Relaxed surfaces of EuZn2Sb2 (P-3m1)

Miller indices refer to the conventional cell with roughly a = 4.5 Å, c = 7.5 Å. A slab's termination, or an adsorbate's site, needn't be the most stable one. Unless it was free, the lattice is the bulk crystal's, which may come from another functional.

A (0001) slab (2 Eu, 4 Sb and 4 Zn atoms, net moment 14 μB), relaxed in r2SCAN+rVV10:
10
Lattice="4.486 0 0 -2.243 3.885 0 0 0 28.261" pbc="T T F"
Zn 2.243 1.295 8.146
Sb 0 2.59 8.291
Eu 0 0 10.433
Sb 2.243 1.295 12.398
Zn 0 2.59 13.095
Zn 2.243 1.295 15.166
Sb 0 2.59 15.863
Eu 0 0 17.828
Sb 2.243 1.295 19.97
Zn 0 2.59 20.115

A (10-11) slab (3 Eu, 6 Sb and 6 Zn atoms, net moment 21 μB), relaxed in r2SCAN+rVV10:
15
Lattice="4.486 0 0 2.243 8.3795 0 0 0 24.4414" pbc="T T F"
Sb 4.486 0.507 8.472
Zn 2.243 1.819 8.563
Sb 2.243 4.367 8.865
Eu 4.486 6.669 8.884
Zn 4.486 3.272 9.889
Zn 2.243 8.345 11.126
Sb 4.486 7.145 12.031
Eu 2.243 4.777 12.221
Sb 4.486 2.409 12.411
Zn 2.243 1.209 13.316
Zn 4.486 6.282 14.552
Eu 4.486 2.885 15.557
Sb 2.243 5.187 15.576
Zn 2.243 7.735 15.878
Sb 2.243 0.667 15.969

A (11-22) slab (6 Eu, 12 Sb and 12 Zn atoms, net moment 42 μB), relaxed in r2SCAN+rVV10:
30
Lattice="7.7701 0 0 0 8.6746 0 0 0 26.8621" pbc="T T F"
Sb 1.31 0.569 7.615
Zn 6.716 1.066 8.622
Eu 7.672 6.55 8.722
Zn 1.1 2.482 9.375
Sb 6.433 3.598 9.364
Sb 5.016 8.005 9.587
Zn 2.436 8.654 9.943
Eu 3.921 5.225 10.697
Zn 5.215 1.77 10.983
Sb 2.657 2.402 11.496
Sb 1.254 6.887 11.602
Zn 6.369 7.487 11.878
Eu 7.749 4.021 12.379
Zn 1.319 0.604 12.972
Sb 6.477 1.18 13.301
Sb 5.178 5.729 13.561
Zn 2.566 6.305 13.89
Eu 3.906 2.888 14.483
Zn 5.286 8.096 14.984
Sb 2.631 0.022 15.26
Sb 1.228 4.508 15.366
Zn 6.44 5.139 15.88
Eu 7.734 1.684 16.165
Zn 1.449 6.93 16.919
Sb 6.639 7.578 17.276
Sb 5.222 3.311 17.499
Zn 2.785 4.428 17.487
Eu 3.983 0.359 18.14
Zn 4.939 5.843 18.24
Sb 2.575 6.34 19.247

A (10-12) slab (4 Eu, 8 Sb and 8 Zn atoms, net moment 28 μB), relaxed in r2SCAN+rVV10:
20
Lattice="4.486 0 0 0 10.747 0 0 0 24.5696" pbc="T T F"
Sb 2.243 2.789 7.597
Eu 0 5.041 8.271
Zn 0 1.755 8.399
Sb 2.243 7.377 8.603
Zn 0 8.596 9.048
Sb 0 0.038 10.453
Zn 2.243 9.319 10.827
Eu 2.243 2.385 10.897
Zn 2.243 6.076 10.985
Sb 0 4.675 11.487
Sb 2.243 7.904 13.083
Zn 0 6.502 13.584
Zn 0 3.259 13.742
Eu 0 10.194 13.673
Sb 2.243 1.793 14.117
Zn 2.243 3.982 15.522
Sb 0 5.202 15.967
Zn 2.243 0.076 16.171
Eu 2.243 7.537 16.299
Sb 0 9.79 16.973

A (10-13) slab (5 Eu, 10 Sb and 10 Zn atoms, net moment 34.9 μB), relaxed in r2SCAN+rVV10:
25
Lattice="4.486 0 0 2.243 13.819 0 0 0 25.7389" pbc="T T F"
Sb 2.243 1.816 7.612
Zn 4.486 0.6 8.167
Eu 4.486 3.863 8.677
Sb 2.243 6.097 9.485
Sb 2.243 12.251 9.663
Zn 4.486 7.227 10.104
Zn 4.486 11.14 10.251
Eu 2.243 0.718 10.72
Zn 2.243 4.366 11.585
Sb 4.486 2.887 11.764
Sb 4.486 9.096 11.924
Zn 2.243 7.578 12.009
Eu 2.243 11.255 12.869
Zn 4.486 1.112 13.73
Sb 4.486 13.413 13.815
Sb 2.243 5.803 13.975
Zn 4.486 4.325 14.154
Eu 4.486 7.972 15.019
Zn 4.486 11.37 15.488
Zn 2.243 1.464 15.635
Sb 2.243 10.258 16.076
Sb 4.486 2.593 16.254
Eu 2.243 4.827 17.062
Zn 2.243 8.09 17.572
Sb 4.486 6.874 18.127

A (11-20) slab (5 Eu, 10 Sb and 10 Zn atoms, net moment 35 μB), relaxed in r2SCAN+rVV10:
25
Lattice="7.4245 0 0 0 7.7701 0 0 0 24.4321" pbc="T T F"
Sb 5.435 1.328 7.533
Sb 1.989 6.442 7.533
Eu 0 3.885 7.827
Zn 2.892 1.076 8.132
Zn 4.532 6.694 8.132
Eu 0 0 9.864
Zn 4.819 2.481 9.887
Zn 2.605 5.289 9.887
Sb 1.962 2.652 10
Sb 5.462 5.118 10
Zn 2.714 1.299 12.216
Sb 5.466 1.272 12.216
Eu 0 3.885 12.216
Sb 1.959 6.499 12.216
Zn 4.71 6.471 12.216
Sb 1.962 2.652 14.432
Sb 5.462 5.118 14.432
Zn 4.819 2.481 14.545
Zn 2.605 5.289 14.545
Eu 0 0 14.568
Zn 2.892 1.076 16.3
Zn 4.532 6.694 16.3
Eu 0 3.885 16.605
Sb 5.435 1.328 16.899
Sb 1.989 6.442 16.899
